Relaxed structures: C2/m TaSb2(20-1) on Pm-3m Ti3InN(110)

5 cells of TaSb2(20-1) on 5 of Ti3InN(110), with [1-12] along [1-11]; the film is strained by −2.2% and −4.9% in the plane and +2.6% along its normal. The learned potential PET-MAD placed the film on the substrate, for up to three pairs of terminations. DFT then relaxed up to 6 Å on each side of the interface, with the rest of the substrate held and the rest of the film rigid, and the same atoms of each slab alone.

The interface (20 In, 20 N, 60 Sb, 30 Ta and 60 Ti atoms), relaxed in r2SCAN+rVV10:
190
Lattice="4.1785 5.9093 0 -12.5356 11.8187 0 0 0 40.32" pbc="T T F"
Ti -0.002 2.954 7.187
Ti -8.359 8.863 7.187
Ti -4.181 8.863 7.187
Ti -0.002 8.863 7.187
Ti -8.359 14.773 7.187
In 0 0.007 7.322
In -4.178 5.917 7.322
In 0 5.917 7.322
In -8.357 11.826 7.322
In -4.178 11.826 7.322
N -2.079 2.957 7.432
N -6.258 8.866 7.432
N -2.079 8.866 7.432
N -10.436 14.776 7.432
N -6.258 14.776 7.432
Ti -2.089 4.491 8.657
Ti 2.09 4.491 8.657
Ti -6.27 7.334 8.656
Ti -2.092 7.334 8.656
Ti 2.087 7.334 8.656
Ti -10.446 10.4 8.657
Ti -6.267 10.4 8.657
Ti -2.089 10.4 8.657
Ti -10.449 13.243 8.656
Ti -6.27 13.243 8.656
In 0.001 2.955 10.204
Ti -4.186 5.906 10.178
N -2.095 5.912 10.194
Ti -0.007 5.906 10.178
N 2.083 5.912 10.194
Ti 4.171 5.906 10.178
In -8.356 8.865 10.204
In -4.177 8.865 10.204
In 0.001 8.865 10.204
N -10.453 11.821 10.194
Ti -8.364 11.815 10.178
N -6.274 11.821 10.194
Ti -4.186 11.815 10.178
N -2.095 11.821 10.194
In -8.356 14.774 10.204
Ti -2.089 4.443 11.671
Ti 2.09 4.443 11.671
Ti -6.266 7.375 11.676
Ti -2.087 7.375 11.676
Ti 2.091 7.375 11.676
Ti -10.446 10.352 11.671
Ti -6.267 10.352 11.671
Ti -2.089 10.352 11.671
Ti -10.444 13.285 11.676
Ti -6.266 13.285 11.676
Ti -0.008 2.952 13.107
N 2.084 2.963 13.133
In 4.157 5.878 13.13
Ti -8.329 8.849 13.122
In -8.364 11.78 13.095
Ti -8.369 14.693 13.137
N -6.261 14.752 13.124
N -2.1 2.955 13.154
In -4.182 5.899 13.193
In -0.024 5.905 13.154
Ti -0.011 8.837 13.198
N -6.239 8.861 13.174
Ti -4.154 8.858 13.187
N -2.084 8.875 13.202
In -4.148 11.787 13.178
Ti -10.53 13.239 14.537
Ti -6.224 13.197 14.516
Ti 2.088 4.418 14.621
Ti 2.106 7.381 14.63
Ti -10.561 10.23 14.622
Ti -2.123 4.382 14.68
Ti -6.237 7.366 14.668
Ti -2.149 7.384 14.687
Ti -6.282 10.262 14.726
Ti -2.032 10.358 14.746
Ti -8.464 11.905 15.859
In 0.069 2.956 16.046
Ti -0.023 5.97 16.045
N -10.501 11.722 16.021
N -2.125 5.888 16.125
N 2.052 5.912 16.101
Ti 4.125 5.862 16.109
In -8.389 8.904 16.076
N -6.335 11.82 16.125
Ti -4.227 11.81 16.115
In -8.494 14.775 16.172
Ti -4.223 5.899 16.259
N -6.314 6.027 16.263
In -4.197 8.909 16.287
In 0.01 8.872 16.294
Ti -6.302 13.491 17.207
Ti -10.503 13.094 17.518
Ti 1.845 4.533 17.645
Ti 2.44 7.403 17.555
Ti -10.42 10.433 17.623
Ti -1.746 4.584 17.675
Ti -2.308 7.215 17.693
Ti -6.486 7.606 17.687
Ti -2.125 10.486 17.672
Ti -7.103 10.832 17.765
Sb 0.214 6.624 18.794
Sb -8.403 17.567 19.005
Sb -3.909 4.992 19.477
Sb -0.645 3.346 19.812
Sb -5.78 9.697 19.78
Sb -3.119 12.003 19.778
Sb -6.425 13.09 19.805
Sb -9.791 14.47 19.767
Sb -2.489 8.713 19.919
Sb -9.108 11.153 19.864
Ta 1.696 5.073 20.666
Ta -1.605 6.072 20.744
Ta -8.234 8.57 20.707
Ta -7.32 15.623 20.744
Ta -4.843 7.341 20.753
Ta -2.543 3.677 21.921
Ta -1.632 10.693 21.856
Ta -5.011 11.86 21.887
Ta -8.351 13.116 21.875
Ta 0.913 2.551 21.963
Sb 2.657 7.059 22.376
Sb -0.67 8.151 22.403
Sb -10.809 11.812 22.436
Sb -4.027 9.38 22.515
Sb -7.407 10.564 22.471
Sb -0.133 4.939 22.904
Sb -3.484 6.108 22.904
Sb -6.811 7.274 22.865
Sb -5.964 14.368 22.888
Sb -9.276 15.632 22.873
Sb 0.912 2.602 24.851
Sb -2.431 3.784 24.851
Sb -1.595 10.875 24.851
Sb -4.938 12.057 24.851
Sb -8.281 13.239 24.851
Sb 2.341 6.38 25.18
Sb -1.002 7.562 25.18
Sb -4.345 8.744 25.18
Sb -7.688 9.926 25.18
Sb -11.031 11.108 25.18
Ta -0.054 5.053 25.847
Ta -3.397 6.235 25.847
Ta -6.739 7.417 25.847
Ta -5.904 14.508 25.847
Ta -9.247 15.69 25.847
Ta -1.041 2.485 27.032
Ta -0.205 9.577 27.032
Ta -3.548 10.758 27.032
Ta -6.891 11.94 27.032
Ta -10.233 13.122 27.032
Sb 4.088 5.884 27.701
Sb 0.745 7.066 27.701
Sb -2.598 8.248 27.701
Sb -5.94 9.43 27.701
Sb -9.283 10.611 27.701
Sb 1.337 3.752 28.032
Sb -2.006 4.934 28.032
Sb -5.349 6.116 28.032
Sb -4.513 13.207 28.032
Sb -7.856 14.389 28.032
Sb -0.984 2.602 29.959
Sb -0.148 9.694 29.959
Sb -3.491 10.875 29.959
Sb -6.834 12.057 29.959
Sb -10.176 13.239 29.959
Sb 0.433 6.397 30.406
Sb -2.91 7.579 30.406
Sb -6.253 8.761 30.406
Sb -9.595 9.943 30.406
Sb -8.76 17.034 30.406
Ta 1.395 3.879 30.97
Ta -1.948 5.061 30.97
Ta -5.291 6.242 30.97
Ta -4.455 13.334 30.97
Ta -7.798 14.516 30.97
Ta 0.424 1.373 32.077
Ta 1.26 8.464 32.077
Ta -2.083 9.646 32.077
Ta -5.426 10.828 32.077
Ta -8.769 12.01 32.077
Sb 2.193 5.909 33.023
Sb -1.149 7.091 33.023
Sb -4.492 8.273 33.023
Sb -7.835 9.455 33.023
Sb -11.178 10.637 33.023
Sb -0.552 3.756 33.258
Sb -3.895 4.938 33.258
Sb -3.059 12.029 33.258
Sb -6.402 13.211 33.258
Sb -9.745 14.393 33.258

The strained slab of C2/m TaSb2(20-1) alone (60 Sb and 30 Ta atoms), relaxed in r2SCAN+rVV10:
90
Lattice="4.1785 5.9093 0 -12.5356 11.8187 0 0 0 26.88" pbc="T T F"
Sb -0.683 3.73 6.697
Sb -4.026 4.912 6.697
Sb -3.19 12.003 6.697
Sb -6.533 13.185 6.697
Sb -9.876 14.367 6.697
Sb -0.094 0.45 6.766
Sb 0.742 7.541 6.766
Sb -2.601 8.723 6.766
Sb -5.944 9.905 6.766
Sb -9.287 11.087 6.766
Ta 1.695 5.013 7.731
Ta -1.648 6.195 7.732
Ta -4.991 7.377 7.731
Ta -8.334 8.559 7.731
Ta -7.498 15.65 7.731
Ta 0.74 2.489 8.89
Ta -2.603 3.671 8.89
Ta -1.767 10.762 8.89
Ta -5.11 11.944 8.89
Ta -8.453 13.126 8.89
Sb 2.525 7.056 9.435
Sb -0.818 8.238 9.435
Sb -4.161 9.419 9.435
Sb -7.504 10.601 9.435
Sb -10.847 11.783 9.435
Sb -0.228 4.96 9.875
Sb -3.571 6.142 9.875
Sb -6.914 7.324 9.875
Sb -6.078 14.415 9.875
Sb -9.421 15.597 9.875
Sb 0.81 2.636 11.85
Sb -2.532 3.818 11.85
Sb -1.697 10.91 11.85
Sb -5.04 12.091 11.85
Sb -8.382 13.273 11.85
Sb 2.239 6.415 12.179
Sb -1.104 7.597 12.179
Sb -4.447 8.779 12.179
Sb -7.79 9.96 12.179
Sb -11.132 11.142 12.179
Ta -0.155 5.088 12.846
Ta -3.498 6.27 12.846
Ta -6.841 7.452 12.846
Ta -6.005 14.543 12.846
Ta -9.348 15.725 12.846
Ta -1.142 2.52 14.031
Ta -0.307 9.611 14.031
Ta -3.649 10.793 14.031
Ta -6.992 11.975 14.031
Ta -10.335 13.157 14.031
Sb 3.986 5.919 14.7
Sb 0.644 7.101 14.7
Sb -2.699 8.283 14.7
Sb -6.042 9.464 14.7
Sb -9.385 10.646 14.7
Sb 1.235 3.787 15.031
Sb -2.108 4.969 15.031
Sb -5.45 6.151 15.031
Sb -4.615 13.242 15.031
Sb -7.958 14.424 15.031
Sb -1.085 2.637 16.958
Sb -0.25 9.728 16.958
Sb -3.592 10.91 16.958
Sb -6.935 12.092 16.958
Sb -10.278 13.274 16.958
Sb 3.674 5.25 17.405
Sb 0.331 6.432 17.405
Sb -3.011 7.614 17.405
Sb -6.354 8.796 17.405
Sb -9.697 9.978 17.405
Ta 1.293 3.914 17.969
Ta -2.049 5.095 17.969
Ta -5.392 6.277 17.969
Ta -4.556 13.368 17.969
Ta -7.899 14.55 17.969
Ta 0.323 1.407 19.076
Ta 1.158 8.499 19.076
Ta -2.185 9.681 19.076
Ta -5.527 10.863 19.076
Ta -8.87 12.044 19.076
Sb 2.092 5.944 20.022
Sb -1.251 7.126 20.022
Sb -4.594 8.308 20.022
Sb -7.937 9.49 20.022
Sb -11.279 10.672 20.022
Sb -0.654 3.791 20.257
Sb -3.996 4.972 20.257
Sb -3.161 12.064 20.257
Sb -6.503 13.245 20.257
Sb -9.846 14.427 20.257

The interface (20 In, 20 N, 60 Sb, 30 Ta and 60 Ti atoms), relaxed in r2SCAN+rVV10:
190
Lattice="4.1785 5.9093 0 -12.5356 11.8187 0 0 0 40.32" pbc="T T F"
Ti -6.272 7.314 6.923
Ti -2.093 7.314 6.923
Ti 2.085 7.314 6.923
Ti -10.45 13.224 6.923
Ti -6.272 13.224 6.923
In -0.001 2.868 8.046
In -8.358 8.777 8.046
In -4.18 8.777 8.046
In -0.001 8.777 8.046
In -8.358 14.687 8.046
Ti -4.181 5.785 8.085
N -2.093 5.819 8.05
Ti -0.003 5.785 8.085
N 2.086 5.819 8.05
N -10.45 11.729 8.05
Ti -8.36 11.694 8.085
N -6.271 11.729 8.05
Ti -4.182 11.694 8.085
N -2.093 11.729 8.05
Ti -8.36 17.603 8.085
Ti -2.092 4.335 9.409
Ti 2.087 4.335 9.409
Ti -10.449 10.244 9.409
Ti -6.27 10.244 9.409
Ti -2.092 10.244 9.409
Ti -6.267 7.332 9.599
Ti -2.089 7.332 9.599
Ti 2.09 7.332 9.599
Ti -10.446 13.241 9.599
Ti -6.267 13.241 9.599
Ti -0.004 2.927 10.996
N -2.093 2.97 11.001
N 2.086 2.97 11.001
In -4.179 5.87 11.004
In -0.001 5.87 11.004
Ti -8.361 8.836 10.996
Ti -4.183 8.836 10.996
Ti -0.004 8.836 10.996
N -6.271 8.879 11.001
N -2.093 8.879 11.001
In -8.358 11.78 11.004
In -4.179 11.78 11.004
Ti -8.361 14.746 10.996
N -6.271 14.789 11.001
In -8.358 17.689 11.004
Ti -2.089 4.432 12.459
Ti 2.089 4.432 12.459
Ti -6.268 7.387 12.459
Ti -2.089 7.387 12.459
Ti 2.089 7.387 12.459
Ti -10.446 10.341 12.459
Ti -6.268 10.341 12.459
Ti -2.089 10.341 12.459
Ti -10.446 13.296 12.459
Ti -6.268 13.296 12.459
N -6.258 5.902 13.927
Ti -4.151 5.884 13.881
N -2.073 5.937 13.947
Ti 0.008 5.872 13.863
Ti -8.359 11.792 13.895
Ti -4.189 11.793 13.882
Ti -8.367 17.686 13.928
In -0.005 2.872 13.96
N 2.089 5.867 13.952
In -8.358 8.806 14.004
In -4.181 8.808 13.975
In 0.003 8.831 13.96
N -10.456 11.789 13.963
N -6.279 11.836 13.957
In -8.394 14.713 14.021
Ti -2.019 4.374 15.317
Ti -6.234 10.28 15.324
Ti -2.129 10.267 15.303
Ti 1.981 4.3 15.391
Ti -10.439 10.223 15.36
Ti 2.009 7.261 15.501
Ti -6.223 7.182 15.554
Ti -2.059 7.319 15.553
Ti -10.429 13.053 15.616
Ti -6.313 13.189 15.594
N -6.233 8.809 16.681
N -2.165 2.925 16.826
In -4.046 5.785 16.778
In -4.22 11.704 16.84
In 3.985 5.722 16.885
In -0.026 5.857 16.861
N -2.066 8.919 16.896
N -10.565 14.597 16.894
N -6.357 14.733 16.915
Ti -0.147 2.622 16.958
Ti -0.014 8.804 16.988
In -8.272 11.608 16.976
Ti -4.066 8.575 17.203
Ti -8.382 8.661 17.162
Ti -8.463 14.577 17.163
Ti -10.562 10.36 18.111
Ti -1.951 10.559 18.066
Ti 1.673 4.113 18.244
Ti -1.981 4.387 18.241
Ti -6.034 9.955 18.225
Sb -6.603 7.378 19.246
Sb -0.867 2.12 19.785
Sb -0.157 9.072 19.839
Sb -3.177 6.724 19.872
Sb -10.106 12.669 19.856
Sb -8.694 16.225 19.944
Sb -3.77 9.939 20.045
Sb 0.322 5.652 20.121
Sb -9.506 9.14 20.227
Sb -6.917 11.469 20.158
Ta -5.55 5.469 20.991
Ta 1.446 3.217 21.067
Ta -2.044 4.387 21.076
Ta -4.505 12.566 21.108
Ta -7.823 13.85 21.098
Ta 0.396 0.662 21.995
Ta 1.207 7.72 22.065
Ta -2.154 8.841 22.126
Ta -5.486 10.125 22.249
Ta -8.827 11.251 22.176
Sb 2.197 5.258 22.741
Sb -4.578 7.527 22.669
Sb -1.182 6.389 22.766
Sb -7.813 8.717 22.775
Sb -7.029 15.893 22.762
Sb -0.583 3.07 23.14
Sb -3.984 4.254 23.149
Sb -3.107 11.318 23.213
Sb -6.461 12.582 23.228
Sb -9.788 13.714 23.176
Sb 0.432 0.768 25.135
Sb 1.267 7.859 25.135
Sb -2.076 9.041 25.135
Sb -5.418 10.223 25.135
Sb -8.761 11.405 25.135
Sb 1.86 4.547 25.464
Sb -1.483 5.729 25.464
Sb -4.826 6.91 25.464
Sb -8.168 8.092 25.464
Sb -7.333 15.184 25.464
Ta -0.534 3.22 26.131
Ta -3.877 4.402 26.131
Ta -3.041 11.493 26.131
Ta -6.384 12.675 26.131
Ta -9.727 13.857 26.131
Ta 2.658 6.561 27.316
Ta -0.685 7.743 27.316
Ta -4.028 8.925 27.316
Ta -7.371 10.107 27.316
Ta -10.714 11.289 27.316
Sb 0.265 5.232 27.985
Sb -3.078 6.414 27.985
Sb -6.421 7.596 27.985
Sb -5.585 14.687 27.985
Sb -8.928 15.869 27.985
Sb 0.856 1.919 28.316
Sb -2.486 3.1 28.316
Sb -1.651 10.192 28.316
Sb -4.994 11.374 28.316
Sb -8.336 12.556 28.316
Sb 2.714 6.678 30.242
Sb -0.628 7.86 30.242
Sb -3.971 9.042 30.242
Sb -7.314 10.224 30.242
Sb -10.657 11.406 30.242
Sb -0.047 4.564 30.69
Sb -3.39 5.746 30.69
Sb -6.733 6.928 30.69
Sb -5.897 14.019 30.69
Sb -9.24 15.201 30.69
Ta 0.915 2.045 31.254
Ta -2.428 3.227 31.254
Ta -1.593 10.318 31.254
Ta -4.935 11.5 31.254
Ta -8.278 12.682 31.254
Ta 0.779 6.63 32.361
Ta -2.563 7.812 32.361
Ta -5.906 8.994 32.361
Ta -9.249 10.176 32.361
Ta -8.413 17.267 32.361
Sb 1.713 4.076 33.307
Sb -1.63 5.258 33.307
Sb -4.973 6.44 33.307
Sb -4.137 13.531 33.307
Sb -7.48 14.713 33.307
Sb -1.032 1.922 33.542
Sb -0.197 9.014 33.542
Sb -3.54 10.195 33.542
Sb -6.882 11.377 33.542
Sb -10.225 12.559 33.542

The interface (20 In, 20 N, 60 Sb, 30 Ta and 60 Ti atoms), relaxed in r2SCAN+rVV10:
190
Lattice="4.1785 5.9093 0 -12.5356 11.8187 0 0 0 40.32" pbc="T T F"
Ti -2.093 4.58 7.003
Ti 2.086 4.58 7.003
Ti -6.275 7.241 6.995
Ti -2.097 7.241 6.995
Ti 2.082 7.241 6.995
Ti -10.45 10.489 7.003
Ti -6.271 10.489 7.003
Ti -2.093 10.489 7.003
Ti -10.454 13.15 6.995
Ti -6.275 13.15 6.995
In -0.003 2.953 8.296
Ti -4.186 5.907 8.346
Ti -0.008 5.907 8.346
Ti 4.171 5.907 8.346
In -8.36 8.863 8.296
In -4.181 8.863 8.296
In -0.003 8.863 8.296
Ti -8.365 11.817 8.346
Ti -4.186 11.817 8.346
In -8.36 14.772 8.296
N -2.098 5.915 8.502
N 2.08 5.915 8.502
N -10.455 11.825 8.502
N -6.277 11.824 8.502
N -2.098 11.825 8.502
Ti -2.092 4.415 9.866
Ti 2.086 4.415 9.866
Ti -6.267 7.407 9.867
Ti -2.089 7.407 9.867
Ti 2.09 7.407 9.867
Ti -10.449 10.325 9.866
Ti -6.271 10.325 9.866
Ti -2.092 10.325 9.866
Ti -10.446 13.316 9.867
Ti -6.267 13.316 9.867
In -0.001 0.001 11.325
N -2.093 2.955 11.329
Ti -0.004 2.953 11.332
N 2.086 2.955 11.329
In -4.18 5.911 11.325
In -0.001 5.911 11.325
Ti -8.361 8.862 11.332
N -6.271 8.865 11.329
Ti -4.182 8.862 11.332
N -2.093 8.865 11.329
Ti -0.004 8.862 11.332
In -8.358 11.82 11.325
In -4.18 11.82 11.325
Ti -8.361 14.771 11.332
N -6.271 14.774 11.329
Ti 2.082 4.426 12.804
Ti -2.085 4.453 12.809
Ti -6.276 7.41 12.844
Ti -2.096 7.427 12.826
Ti 2.079 7.392 12.79
Ti -10.474 10.323 12.793
Ti -6.244 10.296 12.844
Ti -10.445 13.287 12.788
Ti -6.276 13.263 12.816
Ti -2.106 10.336 12.872
Ti 4.171 5.907 14.237
In -0.007 2.971 14.282
Ti -0.003 5.935 14.275
N 2.084 5.924 14.273
N -6.273 5.962 14.339
Ti -4.185 5.994 14.332
N -2.099 5.954 14.296
In -8.44 8.829 14.251
In 0.056 8.919 14.266
N -10.464 11.8 14.27
Ti -8.382 11.774 14.25
N -6.299 11.755 14.32
Ti -4.207 11.789 14.349
In -8.364 14.747 14.295
In -4.171 8.891 14.495
Ti 2.145 4.496 15.784
Ti -2.132 4.574 15.841
Ti -1.888 7.428 15.779
Ti 2.093 7.359 15.788
Ti -10.469 10.355 15.787
Ti -10.452 13.249 15.757
Ti -6.463 7.396 15.88
Ti -6.537 10.282 15.862
Ti -1.835 10.546 15.91
Ti -6.338 13.144 15.873
N -1.957 3.005 16.998
N 2.079 2.957 16.995
N -7.008 8.811 17.039
N -1.517 8.949 17.009
N -6.44 14.748 17.01
In -4.279 11.534 17.246
In -0.01 0.017 17.284
Ti 0.052 2.998 17.298
In 0.077 5.896 17.34
In -8.512 11.842 17.302
In -4.017 6.277 17.447
Ti -8.425 14.771 17.47
Ti 0.315 8.809 17.746
Ti -8.721 8.807 17.852
Ti -3.064 9.017 18.131
Sb -3.022 4.488 19.942
Sb -2.228 11.515 19.907
Sb -5.477 12.812 19.878
Sb 0.32 3.266 20
Sb 1.722 7.094 20.001
Sb -5.061 9.472 19.975
Sb -8.316 10.559 20.047
Sb -8.887 13.931 19.987
Sb -11.646 11.716 20.082
Sb -1.495 8.237 20.169
Ta -4.021 6.973 20.791
Ta -0.608 5.716 20.938
Ta 2.682 4.588 20.958
Ta -7.334 8.105 20.967
Ta -6.486 15.174 20.991
Ta -7.488 12.616 22.048
Ta -1.622 3.18 22.104
Ta -0.778 10.263 22.106
Ta -4.145 11.453 22.065
Ta -10.815 13.796 22.096
Sb -3.199 8.939 22.647
Sb -0.667 0.672 22.695
Sb 0.205 7.755 22.707
Sb -6.517 10.124 22.703
Sb -9.864 11.302 22.706
Sb -2.591 5.68 23.044
Sb -5.922 6.817 23.049
Sb 0.765 4.469 23.099
Sb -5.097 13.914 23.093
Sb -8.44 15.097 23.091
Sb -1.561 3.321 25.066
Sb -0.725 10.412 25.066
Sb -4.068 11.594 25.066
Sb -7.411 12.776 25.066
Sb -10.754 13.958 25.066
Sb 3.21 5.918 25.395
Sb -0.132 7.099 25.395
Sb -3.475 8.281 25.395
Sb -6.818 9.463 25.395
Sb -10.161 10.645 25.395
Ta 0.816 4.591 26.062
Ta -2.526 5.773 26.062
Ta -5.869 6.955 26.062
Ta -5.034 14.046 26.062
Ta -8.377 15.228 26.062
Ta -0.171 2.023 27.247
Ta 0.665 9.114 27.247
Ta -2.678 10.296 27.247
Ta -6.021 11.478 27.247
Ta -9.363 12.66 27.247
Sb 1.615 6.603 27.916
Sb -1.728 7.785 27.916
Sb -5.07 8.967 27.916
Sb -8.413 10.149 27.916
Sb -11.756 11.331 27.916
Sb 2.207 3.289 28.246
Sb -1.136 4.471 28.246
Sb -4.479 5.653 28.246
Sb -3.643 12.744 28.246
Sb -6.986 13.926 28.246
Sb -0.114 2.14 30.174
Sb -3.457 3.321 30.174
Sb -2.621 10.413 30.174
Sb -5.964 11.595 30.174
Sb -9.307 12.777 30.174
Sb 1.303 5.935 30.621
Sb -2.04 7.117 30.621
Sb -5.383 8.299 30.621
Sb -8.726 9.48 30.621
Sb -7.89 16.572 30.621
Ta 2.265 3.416 31.185
Ta -1.078 4.598 31.185
Ta -4.421 5.78 31.185
Ta -3.585 12.871 31.185
Ta -6.928 14.053 31.185
Ta -2.049 2.092 32.292
Ta -1.213 9.183 32.292
Ta -4.556 10.365 32.292
Ta -7.899 11.547 32.292
Ta -11.242 12.729 32.292
Sb 3.063 5.447 33.238
Sb -0.279 6.629 33.238
Sb -3.622 7.811 33.238
Sb -6.965 8.992 33.238
Sb -10.308 10.174 33.238
Sb 0.318 3.293 33.473
Sb -3.025 4.475 33.473
Sb -2.189 11.566 33.473
Sb -5.532 12.748 33.473
Sb -8.875 13.93 33.473
